Relaxed structures from a DFT study of F on O's site in amorphous In-Zn oxide (In:Zn = 5:1)

They can include metastable forms and reference structures, such as a clean host or a free molecule. Learned potentials proposed many of the starting structures, and made any amorphous part.

A periodic cell (FIn60O101Zn12, charge +1), relaxed in r2SCAN:
174
Lattice="13.2377 0 0 0 13.2377 0 0 0 13.2377" pbc="T T T"
O 12.081 4.28 0.145
O 0.424 9.529 0.125
In 3.179 12.861 0.064
O 9.374 1.037 0.293
O 11.299 7.29 0.325
In 5.681 8.257 0.293
In 2.728 4.896 0.381
O 4.993 11.92 0.397
O 12.274 0.872 0.486
O 6.718 1.789 0.746
In 13.014 6.126 0.673
O 3.663 9.025 0.778
In 7.552 13.152 0.802
O 3.567 1.385 0.997
In 13.155 2.666 1.016
In 8.975 7.11 1.037
In 11.643 9.352 1.077
Zn 0.751 11.329 1.138
O 9.13 11.633 1.139
O 4.402 3.892 1.293
O 7.588 4.375 1.307
In 10.748 13.065 1.364
O 1.788 6.446 1.48
O 1.656 3.605 1.8
In 5.744 5.406 1.768
O 6.241 9.516 1.848
O 12.136 11.399 1.806
O 9.479 8.961 2.024
O 2.526 11.716 2.062
O 7.157 6.972 2.234
In 4.678 10.987 2.245
In 2.872 8.011 2.441
O 6.74 12.021 2.489
In 7.236 2.798 2.637
In 3.512 2.482 2.715
In 8.132 10.477 2.694
O 12.117 2.838 2.809
O 12.709 5.801 2.799
O 9.798 6.257 2.808
O 4.404 6.654 3.028
O 8.097 0.941 3.137
O 12.056 9.057 3.094
In 10.959 4.557 3.174
O 11.094 0.186 3.392
In 1.274 4.72 3.508
In 5.893 8.229 3.523
O 5.434 1.913 3.583
O 9.097 3.536 3.68
O 6.34 4.538 3.718
O 4.154 9.409 3.728
O 1.561 8.828 3.79
O 2.11 1.365 3.912
In 8.039 5.742 3.905
In 10.208 8.442 3.923
In 11.838 11.4 3.949
In 2.451 12.521 4.021
In 6.397 0.101 4.103
In 12.985 1.44 4.114
In 13.199 7.56 4.062
O 4.608 12.157 4.129
In 9.718 1.548 4.259
O 3.281 4.037 4.251
O 9.757 10.638 4.258
O 0.253 12.717 4.537
O 7.067 9.714 4.627
O 1.285 6.205 4.88
O 0.571 3.304 5.014
In 4.626 5.614 4.978
O 6.354 6.926 5.102
O 10.954 4.897 5.24
O 9.002 7.245 5.169
Zn 5.448 2.679 5.388
O 11.671 7.964 5.447
Zn 5.555 10.915 5.381
O 11.439 2.036 5.493
In 2.782 9.307 5.466
O 2.224 11.315 5.693
In 2.405 2.679 5.81
O 9.44 0.219 5.915
O 7.261 2.075 5.939
O 6.973 12.296 5.95
O 12.036 11.027 6.072
In 9.039 11.381 6.134
O 3.573 7.171 6.221
In 7.52 8.316 6.218
O 4.115 1.648 6.336
In 12.312 3.84 6.337
O 5.573 4.354 6.45
In 10.521 6.445 6.47
O 4.629 9.907 6.698
In 0.565 12.202 6.706
In 1.696 6.196 6.911
O 1.085 8.479 6.851
In 7.794 3.726 7.034
O 1.374 1.082 7.132
In 12.308 9.253 7.068
O 8.994 9.528 7.095
O 2.645 4.325 7.185
In 10.715 1.197 7.263
O 12.826 5.61 7.28
In 7.701 0.595 7.355
O 8.832 5.461 7.427
Zn 4.8 8.023 7.44
Zn 3.275 0.75 7.79
O 6.631 7.747 8.013
O 11.149 7.66 8.04
O 12.22 0.033 8.097
O 9.116 2.308 8.113
O 11.845 2.872 8.152
In 4.478 3.994 8.247
O 9.085 12.301 8.225
O 1.063 10.922 8.335
Zn 4.543 10.817 8.459
In 0.244 1.768 8.829
In 1.818 8.924 8.78
O 6.729 4.065 8.862
O 3.529 12.455 8.894
In 7.499 6.066 8.954
O 3.879 8.888 9.022
In 9.741 8.98 8.977
O 1.354 6.786 9.055
O 11.499 10.093 9.063
O 3.928 2.185 9.185
In 12.479 6.394 9.166
O 6.853 0.835 9.338
In 11.143 12.112 9.465
Zn 10.451 3.184 9.632
O 4.123 5.599 9.639
O 5.879 11.548 9.743
Zn 4.943 0.376 9.845
O 1.132 3.577 9.886
O 9.041 7.244 10.01
In 7.889 12.177 10.026
Zn 7.248 2.613 10.096
In 1.766 11.796 10.142
O 1.349 0.66 10.211
O 11.405 4.932 10.335
Zn 4.629 7.61 10.269
O 8.533 10.044 10.385
In 2.228 5.442 10.45
O 6.341 6.612 10.614
O 12.034 7.692 10.75
O 1.251 9.556 10.658
O 11.785 1.897 10.805
O 12.762 11.883 10.814
In 2.631 2.255 10.918
O 9.778 12.676 10.928
O 9.027 2.846 11.03
In 7.471 8.312 11.01
In 12.494 9.738 11.202
In 12.873 3.767 11.463
Zn 5.272 5.146 11.471
F 2.99 7.446 11.504
O 4.174 0.882 11.633
In 10.548 6.524 11.58
O 5.532 9.043 11.581
O 3.244 11.113 11.577
Zn 10.046 1.219 11.743
O 6.327 3.489 11.704
In 5.352 11.137 11.738
In 13.161 0.454 11.906
O 3.505 4.028 11.851
O 1.024 5.429 12.188
O 7.339 11.952 12.169
O 0.986 2.336 12.409
In 2.341 9.365 12.442
O 10.895 9.986 12.479
In 8.972 10.615 12.513
O 8.981 5.762 12.626
In 8.2 3.758 12.728
O 1.265 12.402 12.84
In 4.991 2.37 13.016
O 7.999 8.625 12.973
O 5.072 6.286 13.197

A periodic cell (FIn60O101Zn12, charge +1), relaxed in HSE06:
174
Lattice="13.2377 0 0 0 13.2377 0 0 0 13.2377" pbc="T T T"
O 12.096 4.25 0.142
O 0.426 9.568 0.113
In 3.183 12.887 0.086
O 9.405 0.968 0.3
O 11.33 7.285 0.293
In 5.643 8.261 0.29
In 2.672 4.825 0.388
O 4.938 11.867 0.386
O 12.298 0.833 0.497
In 13 6.088 0.688
O 6.698 1.736 0.782
O 3.624 8.987 0.764
In 7.59 13.139 0.801
O 3.598 1.385 1.027
In 13.143 2.64 1.017
In 8.972 7.123 1.053
In 11.682 9.34 1.065
Zn 0.751 11.35 1.142
O 9.14 11.603 1.159
O 4.388 3.898 1.291
O 7.566 4.346 1.277
In 10.771 13.026 1.37
O 1.777 6.404 1.468
O 1.641 3.569 1.818
In 5.743 5.399 1.756
O 6.216 9.502 1.836
O 12.147 11.376 1.879
O 9.45 8.951 2.061
O 2.521 11.731 2.075
O 7.15 6.967 2.225
In 4.661 10.973 2.245
In 2.866 7.966 2.422
O 6.739 12.005 2.463
In 7.255 2.788 2.627
In 3.538 2.485 2.737
In 8.118 10.468 2.697
O 12.151 2.842 2.819
O 12.706 5.749 2.796
O 9.778 6.192 2.769
O 4.41 6.645 3.019
O 12.056 8.927 3.029
O 8.084 0.932 3.158
In 10.948 4.528 3.192
O 11.079 0.202 3.39
In 1.255 4.678 3.521
In 5.88 8.226 3.505
O 5.453 1.923 3.609
O 9.115 3.492 3.666
O 6.364 4.537 3.697
O 4.144 9.397 3.708
O 1.571 8.737 3.793
O 2.148 1.375 3.932
In 8.029 5.763 3.873
In 10.226 8.49 3.935
In 13.186 7.504 4.049
In 11.822 11.483 3.996
In 2.45 12.541 4.013
In 6.378 0.088 4.06
In 12.975 1.469 4.146
O 4.602 12.152 4.104
In 9.698 1.528 4.277
O 3.274 4.047 4.25
O 9.769 10.654 4.284
O 7.061 9.711 4.613
O 0.249 12.773 4.563
O 1.215 6.142 4.908
In 4.637 5.612 4.97
O 0.575 3.282 5.052
O 6.359 6.928 5.067
O 9.014 7.254 5.13
O 10.968 4.91 5.247
Zn 5.482 2.678 5.419
O 11.676 7.971 5.435
In 2.77 9.301 5.438
Zn 5.545 10.917 5.372
O 11.415 2.066 5.494
O 2.199 11.298 5.638
In 2.423 2.69 5.815
O 9.459 0.211 5.939
O 6.961 12.32 5.917
O 7.287 2.094 6.003
O 12.114 11.014 6.059
In 8.97 11.382 6.137
O 3.556 7.166 6.192
In 7.53 8.302 6.184
In 12.318 3.863 6.348
O 4.121 1.685 6.363
O 5.56 4.373 6.457
In 10.511 6.461 6.451
O 4.597 9.928 6.686
In 0.6 12.198 6.711
In 1.691 6.199 6.914
O 1.083 8.489 6.875
In 12.309 9.242 7.046
In 7.828 3.725 7.081
O 8.975 9.521 7.082
O 1.383 1.069 7.151
O 2.634 4.332 7.192
In 10.729 1.223 7.258
O 12.821 5.618 7.299
In 7.707 0.588 7.372
O 8.82 5.484 7.403
Zn 4.777 8.046 7.408
Zn 3.278 0.785 7.815
O 6.611 7.737 7.946
O 11.14 7.676 8.015
O 12.203 0.045 8.097
O 9.156 2.317 8.144
O 11.882 2.873 8.148
In 4.465 4.005 8.239
O 8.99 12.263 8.202
O 1.119 10.952 8.344
Zn 4.537 10.827 8.467
In 0.259 1.763 8.828
In 1.815 8.932 8.79
O 6.747 4.092 8.868
In 7.484 6.101 8.918
O 3.555 12.482 8.906
O 3.87 8.888 9.008
In 9.736 8.996 8.963
O 11.483 10.118 9.035
O 1.345 6.786 9.062
O 3.935 2.212 9.204
In 12.47 6.423 9.161
O 6.86 0.842 9.348
In 11.157 12.123 9.463
Zn 10.479 3.182 9.649
O 4.111 5.58 9.654
O 5.885 11.546 9.769
Zn 4.955 0.392 9.864
O 1.142 3.566 9.899
O 9.032 7.255 9.981
In 7.889 12.156 10.039
Zn 7.253 2.623 10.1
In 1.786 11.813 10.143
O 1.353 0.668 10.217
O 11.429 4.961 10.349
Zn 4.631 7.635 10.271
In 2.217 5.438 10.45
O 8.55 10.028 10.409
O 6.338 6.635 10.578
O 11.986 7.743 10.708
O 1.223 9.548 10.653
O 11.793 1.919 10.827
O 12.765 11.897 10.813
In 2.638 2.263 10.925
O 9.771 12.732 10.852
In 7.494 8.291 11.036
O 9.028 2.878 11.055
In 12.482 9.765 11.198
In 12.886 3.767 11.464
Zn 5.255 5.155 11.458
F 2.994 7.465 11.496
O 3.242 11.083 11.54
In 10.559 6.549 11.569
O 5.564 9.047 11.592
O 4.171 0.905 11.656
Zn 10.031 1.232 11.747
O 6.318 3.496 11.714
In 5.347 11.126 11.74
In 13.176 0.459 11.907
O 3.486 4.029 11.865
O 1.012 5.423 12.179
O 7.352 11.926 12.189
O 0.989 2.334 12.417
In 2.323 9.379 12.429
O 10.913 10.032 12.508
In 8.961 10.573 12.549
O 8.983 5.823 12.612
In 8.185 3.866 12.677
O 1.29 12.416 12.836
In 5.011 2.369 13.04
O 8.027 8.625 12.98
O 5.147 6.293 13.184

A periodic cell (FIn60O101Zn12, charge -1), relaxed in r2SCAN:
174
Lattice="13.2377 0 0 0 13.2377 0 0 0 13.2377" pbc="T T T"
O 12.114 4.29 0.05
O 0.458 9.534 0.044
In 5.677 8.313 0.224
O 9.38 1.082 0.296
O 12.187 0.897 0.354
In 2.649 4.618 0.366
O 11.37 7.303 0.366
O 4.952 11.905 0.395
In 13.053 6.104 0.636
O 6.761 1.861 0.725
O 3.658 9.027 0.74
In 7.577 13.201 0.785
O 3.671 1.329 1.05
In 13.072 2.651 0.964
In 8.911 7.122 1.054
In 11.684 9.347 1.062
Zn 0.824 11.268 1.102
O 9.141 11.646 1.118
In 10.763 13.043 1.315
O 4.397 3.889 1.409
O 7.545 4.421 1.399
O 1.842 6.232 1.541
O 12.181 11.397 1.747
In 5.695 5.451 1.825
O 1.592 3.466 1.852
O 6.177 9.502 1.87
O 9.413 8.968 1.981
O 2.524 11.702 2.11
In 4.614 10.962 2.23
In 2.887 7.918 2.322
O 7.152 6.986 2.374
O 6.715 12.079 2.43
In 8.067 10.501 2.641
In 7.178 2.822 2.68
O 12.698 5.753 2.732
In 3.504 2.441 2.751
O 12.018 2.779 2.767
O 9.847 6.3 2.814
O 8.115 0.986 3.12
O 4.4 6.649 3.111
O 11.928 9.109 3.127
In 10.975 4.559 3.152
O 11.13 0.177 3.34
In 1.335 4.778 3.468
O 1.37 8.698 3.465
O 5.441 1.923 3.614
In 5.849 8.246 3.609
O 9.091 3.568 3.664
O 4.029 9.382 3.725
O 6.332 4.644 3.848
In 8.129 5.663 3.848
O 2.068 1.345 3.895
In 10.026 8.508 3.939
In 11.832 11.382 3.872
In 12.999 7.497 4.003
In 6.438 0.107 4.094
In 13.029 1.457 4.094
O 9.726 10.723 4.136
O 4.638 12.129 4.147
In 2.485 12.527 4.057
In 9.784 1.57 4.184
O 3.263 4.049 4.266
O 7.104 9.752 4.516
O 0.26 12.697 4.526
O 1.071 6.192 4.899
O 0.568 3.335 4.987
In 4.63 5.587 5.055
O 10.943 4.946 5.215
O 8.751 7.26 5.165
In 2.397 9.197 5.197
O 11.473 7.914 5.394
Zn 5.589 10.952 5.376
O 11.464 2.054 5.459
Zn 5.347 2.562 5.492
O 5.949 7.281 5.497
O 2.216 11.206 5.659
O 9.455 0.303 5.875
In 2.374 2.738 5.864
O 7.051 12.326 5.897
O 7.18 2.032 5.955
O 11.903 11.097 6.02
O 3.227 7.376 6.067
In 9.194 11.479 6.066
O 3.957 1.446 6.162
In 12.295 3.874 6.316
In 10.31 6.442 6.44
In 7.458 8.609 6.35
O 5.496 4.244 6.489
In 0.489 12.229 6.647
O 0.78 8.61 6.712
In 1.591 6.238 6.918
O 9.345 9.58 6.851
O 5.582 9.882 6.931
Zn 4.698 8.136 7.017
In 11.969 9.27 6.995
O 1.321 1.099 7.115
In 7.633 3.697 7.08
O 2.742 4.477 7.101
In 10.673 1.271 7.255
O 12.842 5.574 7.331
In 7.697 0.582 7.366
O 8.782 5.369 7.437
Zn 3.236 0.755 7.787
F 5.378 6.514 8.036
O 11.024 7.575 8.042
O 12.15 0.041 8.066
O 9.029 2.307 8.109
O 11.767 2.902 8.118
O 9.079 12.318 8.211
O 1.051 11.088 8.273
In 4.427 4.265 8.406
O 7.572 8.137 8.396
In 1.739 9.095 8.536
Zn 4.752 10.783 8.491
In 0.167 1.725 8.835
O 3.838 8.935 8.779
O 3.625 12.427 8.822
O 6.676 4.125 8.934
In 9.564 8.911 8.92
In 7.581 6.1 8.998
O 1.315 6.994 8.994
O 11.393 10.034 9.049
O 3.948 2.263 9.077
In 12.454 6.43 9.157
O 6.86 0.872 9.362
In 11.116 12.079 9.444
Zn 10.461 3.225 9.66
Zn 4.957 0.398 9.825
O 1.059 3.409 9.755
Zn 4.71 7.52 9.849
O 5.934 11.602 9.808
O 3.886 5.646 10.026
Zn 7.263 2.66 10.126
In 1.83 11.811 10.096
In 7.922 12.236 10.072
O 1.403 0.63 10.191
O 11.429 4.94 10.338
O 9.155 7.2 10.259
O 8.563 10.106 10.422
O 1.238 9.651 10.49
O 6.332 6.633 10.59
O 11.813 1.89 10.753
In 2.638 2.36 10.789
O 12.205 7.622 10.85
O 12.733 11.882 10.793
In 2.233 6.662 10.925
In 7.438 8.367 10.915
O 9.799 12.729 10.923
O 9.053 2.871 11.057
In 12.497 9.732 11.167
In 12.981 3.796 11.358
Zn 5.234 5.183 11.544
O 5.489 9.071 11.497
O 4.168 0.881 11.586
O 3.228 11.111 11.573
O 6.381 3.552 11.736
In 10.606 6.5 11.655
In 13.2 0.462 11.846
Zn 10.108 1.256 11.751
In 5.348 11.152 11.754
O 3.652 3.772 12.012
O 1.092 5.418 12.198
O 7.348 11.97 12.211
In 2.377 9.244 12.279
O 1.014 2.37 12.408
O 10.892 9.947 12.471
In 8.963 10.577 12.526
In 8.2 3.722 12.818
O 9.097 5.671 12.789
O 7.912 8.606 12.948
O 1.254 12.464 12.889
In 4.994 2.373 12.999
O 5.111 6.327 13.236
In 3.184 12.899 13.232

A periodic cell (FIn60O101Zn12, charge -1), relaxed in HSE06:
174
Lattice="13.2377 0 0 0 13.2377 0 0 0 13.2377" pbc="T T T"
O 0.463 9.568 0.022
O 12.142 4.261 0.059
In 5.646 8.312 0.229
O 9.401 1.008 0.295
O 11.44 7.305 0.339
O 12.22 0.863 0.375
In 2.633 4.58 0.376
O 4.912 11.859 0.394
In 13.062 6.062 0.655
O 3.627 8.983 0.731
O 6.724 1.793 0.754
In 7.6 13.175 0.771
In 13.083 2.626 0.968
O 3.666 1.339 1.057
In 8.897 7.136 1.081
In 11.74 9.337 1.057
Zn 0.829 11.294 1.088
O 9.149 11.612 1.127
In 10.777 13.014 1.316
O 4.395 3.891 1.417
O 7.537 4.389 1.365
O 1.845 6.203 1.545
In 5.703 5.439 1.816
O 12.195 11.387 1.783
O 1.59 3.457 1.868
O 6.151 9.485 1.868
O 9.375 8.947 2.03
O 2.517 11.707 2.118
In 4.584 10.937 2.231
In 2.882 7.889 2.324
O 7.145 6.966 2.377
O 6.722 12.064 2.406
In 7.193 2.796 2.647
In 8.054 10.492 2.64
O 12.7 5.727 2.742
In 3.518 2.441 2.762
O 12.062 2.78 2.776
O 9.849 6.241 2.774
O 8.106 0.982 3.145
O 4.408 6.633 3.104
O 11.917 9.067 3.104
In 10.986 4.531 3.173
O 11.109 0.178 3.333
In 1.337 4.769 3.48
O 1.362 8.649 3.463
O 5.454 1.928 3.625
O 9.106 3.543 3.648
In 5.833 8.238 3.599
O 4.009 9.361 3.705
O 6.362 4.633 3.826
In 8.149 5.647 3.817
O 2.087 1.354 3.901
In 11.821 11.421 3.889
In 6.415 0.092 4.046
In 12.98 7.471 3.998
In 10.029 8.551 3.964
In 2.475 12.542 4.042
In 13.035 1.484 4.122
O 9.723 10.739 4.148
O 4.63 12.117 4.124
In 9.771 1.548 4.198
O 3.267 4.057 4.27
O 7.092 9.74 4.504
O 0.251 12.743 4.536
O 1.048 6.175 4.908
O 0.577 3.334 5.02
In 4.69 5.549 5.019
O 8.747 7.252 5.131
O 10.95 4.957 5.227
In 2.359 9.204 5.182
O 11.464 7.914 5.386
Zn 5.593 10.957 5.371
O 11.447 2.084 5.452
Zn 5.373 2.542 5.513
O 5.923 7.281 5.481
O 2.196 11.207 5.612
O 9.474 0.293 5.897
In 2.386 2.762 5.877
O 7.04 12.355 5.86
O 7.194 2.043 6.011
O 11.975 11.075 5.992
O 3.175 7.446 6.09
In 9.106 11.483 6.054
O 3.949 1.48 6.183
In 12.301 3.897 6.328
In 7.446 8.592 6.324
In 10.282 6.454 6.423
O 5.499 4.248 6.494
In 0.506 12.222 6.64
O 0.752 8.637 6.742
O 9.319 9.586 6.814
In 1.594 6.251 6.918
O 5.582 9.886 6.926
Zn 4.678 8.151 7.013
In 11.955 9.271 6.982
O 1.318 1.098 7.13
In 7.642 3.694 7.116
O 2.739 4.493 7.113
In 10.685 1.3 7.246
In 7.711 0.584 7.384
O 8.767 5.374 7.423
O 12.865 5.574 7.351
Zn 3.228 0.782 7.807
F 5.362 6.534 8.032
O 11.002 7.578 8.018
O 12.125 0.053 8.067
O 9.052 2.305 8.126
O 11.792 2.905 8.116
O 8.989 12.271 8.189
O 1.111 11.12 8.266
In 4.417 4.274 8.404
O 7.591 8.126 8.351
In 1.73 9.105 8.543
Zn 4.758 10.784 8.503
In 0.172 1.714 8.839
O 3.825 8.951 8.789
O 3.652 12.452 8.826
O 6.681 4.142 8.943
In 9.545 8.922 8.893
In 7.577 6.119 8.978
O 1.309 7.004 9.002
O 11.356 10.059 9.003
O 3.943 2.291 9.096
In 12.448 6.463 9.142
O 6.864 0.872 9.371
In 11.105 12.086 9.429
Zn 10.502 3.237 9.683
Zn 4.966 0.401 9.84
O 1.058 3.377 9.776
O 5.932 11.598 9.837
Zn 4.714 7.535 9.852
O 3.886 5.653 10.032
Zn 7.269 2.662 10.13
In 1.865 11.819 10.091
In 7.912 12.206 10.075
O 1.399 0.619 10.198
O 9.155 7.206 10.244
O 11.465 4.978 10.36
O 8.567 10.078 10.439
O 1.214 9.687 10.477
O 6.346 6.643 10.571
O 11.813 1.913 10.778
In 2.639 2.355 10.801
O 12.172 7.688 10.797
O 12.686 11.898 10.801
O 9.774 12.777 10.848
In 2.226 6.66 10.924
In 7.465 8.339 10.955
O 9.057 2.913 11.074
In 12.494 9.77 11.177
In 12.997 3.796 11.369
Zn 5.223 5.186 11.539
O 5.522 9.063 11.515
O 3.239 11.08 11.547
O 4.169 0.891 11.601
In 10.629 6.556 11.644
Zn 10.088 1.265 11.748
O 6.381 3.556 11.747
In 13.204 0.46 11.847
In 5.348 11.13 11.765
O 3.651 3.758 12.032
O 1.103 5.413 12.202
O 7.356 11.933 12.224
In 2.367 9.234 12.251
O 1.018 2.362 12.416
O 10.898 9.952 12.5
In 8.958 10.539 12.552
In 8.2 3.854 12.753
O 9.115 5.748 12.781
O 1.285 12.474 12.865
In 5.002 2.372 13.016
O 7.921 8.606 12.97
O 5.163 6.325 13.234
In 3.197 12.917 13.235

A periodic cell (In60O102Zn12), relaxed in r2SCAN:
174
Lattice="13.2377 0 0 0 13.2377 0 0 0 13.2377" pbc="T T T"
O 0.432 9.478 0.032
In 3.204 12.849 0.034
O 12.204 4.231 0.13
O 9.521 0.983 0.288
In 5.498 8.234 0.334
In 2.986 4.996 0.378
O 11.489 7.238 0.404
O 12.416 0.818 0.501
O 4.704 6.357 0.525
O 4.98 11.886 0.458
O 6.903 1.909 0.65
In 13.16 6.064 0.653
O 3.568 9.128 0.86
In 7.672 13.208 0.859
O 3.699 1.311 1.022
In 0.043 2.633 1.001
Zn 0.807 11.213 1.045
In 11.585 9.267 1.076
O 9.225 11.608 1.117
In 8.731 6.828 1.198
O 4.541 3.818 1.406
O 7.521 4.538 1.372
In 10.879 13.034 1.376
O 1.847 6.32 1.633
O 1.761 3.565 1.784
O 12.192 11.324 1.751
O 9.368 8.805 1.975
O 6.119 9.389 2.003
In 5.667 5.415 2.137
O 2.503 11.709 2.072
In 4.595 10.884 2.249
O 6.775 11.993 2.412
In 2.907 7.94 2.459
In 7.25 2.814 2.605
In 8.068 10.368 2.568
In 3.526 2.442 2.701
O 12.15 2.737 2.762
O 12.73 5.718 2.77
O 7.134 6.874 2.763
O 9.854 6.22 2.898
O 8.127 0.935 3.061
In 11.041 4.491 3.111
O 11.883 9.064 3.133
O 11.152 0.12 3.406
In 1.383 4.779 3.444
O 4.338 6.614 3.428
O 9.191 3.456 3.516
O 1.351 8.79 3.544
O 5.464 1.866 3.57
In 5.828 8.2 3.822
O 6.474 4.389 3.948
In 9.996 8.393 3.944
O 4.014 9.369 3.851
In 11.841 11.293 3.89
In 6.424 0.064 4.019
O 2.167 1.325 3.967
In 13.014 7.5 3.977
In 2.461 12.467 4.024
In 13.034 1.403 4.115
In 8.222 5.513 4.053
O 9.724 10.642 4.134
O 4.632 12.101 4.134
In 9.773 1.512 4.196
O 3.318 4.022 4.215
O 0.298 12.661 4.531
O 7.127 9.723 4.605
O 1.19 6.257 4.848
O 0.568 3.346 4.969
O 10.808 4.837 5.213
Zn 5.558 2.878 5.269
O 8.768 7.185 5.293
In 2.352 9.221 5.304
In 4.296 5.702 5.382
O 11.496 7.875 5.407
Zn 5.59 10.949 5.396
O 11.476 2.004 5.468
In 2.405 2.718 5.743
O 2.269 11.24 5.719
O 5.85 7.323 5.824
O 9.472 0.269 5.891
O 7.307 2.174 5.948
O 7.043 12.378 5.864
O 11.979 11.054 6.027
In 9.106 11.443 6.008
In 12.263 3.835 6.276
O 3.179 7.476 6.28
In 7.493 8.586 6.434
O 4.193 2.003 6.505
O 5.644 4.47 6.53
In 10.409 6.393 6.495
In 0.538 12.177 6.686
O 2.805 4.627 6.848
O 0.744 8.584 6.827
In 1.46 6.29 6.903
O 9.338 9.613 6.933
In 11.921 9.255 7.034
O 5.625 9.987 7.012
O 1.425 1.135 7.089
In 7.766 3.752 7.164
Zn 4.7 8.264 7.178
In 7.725 0.631 7.297
In 10.733 1.217 7.272
O 12.69 5.603 7.267
O 8.972 5.335 7.638
Zn 3.303 0.781 7.764
O 12.246 0.029 8.064
O 11.878 2.87 8.123
In 4.409 3.839 8.114
O 10.981 7.595 8.101
O 9.143 2.293 8.161
O 9.111 12.344 8.217
O 1.089 11.04 8.336
O 7.568 8.054 8.445
Zn 4.73 10.85 8.518
In 1.752 9.005 8.653
In 0.282 1.77 8.824
O 3.871 8.963 8.843
O 3.621 12.453 8.801
O 6.792 4.13 9.002
O 1.271 6.853 8.985
In 9.523 8.911 9.005
O 11.371 10.013 9.088
O 3.925 2.133 9.211
In 7.705 6.085 9.156
In 12.392 6.412 9.178
O 6.869 0.872 9.275
In 11.172 12.053 9.393
O 4.051 5.363 9.509
Zn 10.49 3.224 9.639
O 1.187 3.576 9.838
Zn 4.962 0.383 9.86
O 5.91 11.654 9.854
In 7.89 12.254 9.983
Zn 7.37 2.583 10.101
In 1.874 11.79 10.147
O 1.397 0.631 10.18
Zn 4.602 7.839 10.321
O 11.458 4.899 10.373
O 9.159 7.192 10.398
In 2.277 5.732 10.493
O 8.509 10.084 10.522
O 6.224 6.658 10.578
O 1.256 9.625 10.557
O 11.856 1.878 10.783
O 12.676 11.852 10.841
In 2.665 2.3 10.922
O 12.186 7.608 10.851
O 9.825 12.68 10.918
Zn 5.307 4.904 10.965
O 9.093 2.828 11.073
In 7.5 8.299 11.181
In 12.524 9.686 11.223
In 12.98 3.76 11.436
O 3.101 7.44 11.457
O 3.327 11.05 11.54
O 4.206 0.867 11.645
O 5.584 9.124 11.636
Zn 10.158 1.273 11.744
O 6.399 3.46 11.672
In 10.674 6.485 11.766
In 5.435 11.193 11.823
In 13.209 0.415 11.867
O 3.686 3.924 11.931
O 1.176 5.361 12.241
O 7.398 12.121 12.193
In 2.381 9.226 12.318
In 9.282 11.083 12.313
O 1.052 2.281 12.373
O 10.835 9.8 12.445
In 8.177 3.702 12.815
O 1.323 12.332 12.754
O 9.259 5.506 12.857
In 5.033 2.399 13.014
O 7.563 7.991 13.185
